Relaxed crystal structures

TlCN (R3m), relaxed in r2SCAN:
{"group": "R3m", "cell": {"a": 5.36, "c": 7.332}, "sites": [["Tl", "3a", 0, 0, 0], ["C", "3a", 0, 0, 0.3986], ["N", "3a", 0, 0, 0.5585]]}

Ba(CN)2 (Pnma), relaxed in r2SCAN:
{"group": "Pnma", "cell": {"a": 8.089, "b": 4.431, "c": 10.606}, "sites": [["Ba", "4c", 0.2151, 0.25, 0.1226], ["C", "4c", 0.1209, 0.25, 0.7947], ["C", "4c", 0.1507, 0.25, 0.4553], ["N", "4c", 0.0287, 0.25, 0.8798], ["N", "4c", 0.0681, 0.25, 0.3651]]}

Ba(CN)2 (P42/nmc), relaxed in r2SCAN:
{"group": "P4_2/nmc", "origin": 2, "cell": {"a": 4.818, "c": 9.325}, "sites": [["Ba", "2a", 0.75, 0.25, 0.75], ["N", "4d", 0.25, 0.25, 0.4134], ["C", "4d", 0.25, 0.25, 0.5386]]}

Mg(CN)2 (P-3m1), relaxed in r2SCAN:
{"group": "P-3m1", "cell": {"a": 3.39, "c": 7.799}, "sites": [["Mg", "1a", 0, 0, 0], ["N", "2d", "1/3", "2/3", 0.136], ["C", "2d", "1/3", "2/3", 0.2883]]}

MgPt(CN)2 (R-3m), relaxed in r2SCAN:
{"group": "R-3m", "cell": {"a": 3.13, "c": 25.67}, "sites": [["Mg", "3a", 0, 0, 0], ["Pt", "3b", 0, 0, 0.5], ["C", "6c", 0, 0, 0.4261], ["N", "6c", 0, 0, 0.3793]]}

MgPd(CN)2 (R-3m), relaxed in r2SCAN:
{"group": "R-3m", "cell": {"a": 3.16, "c": 25.669}, "sites": [["Mg", "3a", 0, 0, 0], ["Pd", "3b", 0, 0, 0.5], ["C", "6c", 0, 0, 0.4255], ["N", "6c", 0, 0, 0.3787]]}

MgNi(CN)2 (R-3m), relaxed in r2SCAN:
{"group": "R-3m", "cell": {"a": 3.137, "c": 24.842}, "sites": [["Mg", "3a", 0, 0, 0], ["Ni", "3b", 0, 0, 0.5], ["C", "6c", 0, 0, 0.4288], ["N", "6c", 0, 0, 0.3805]]}
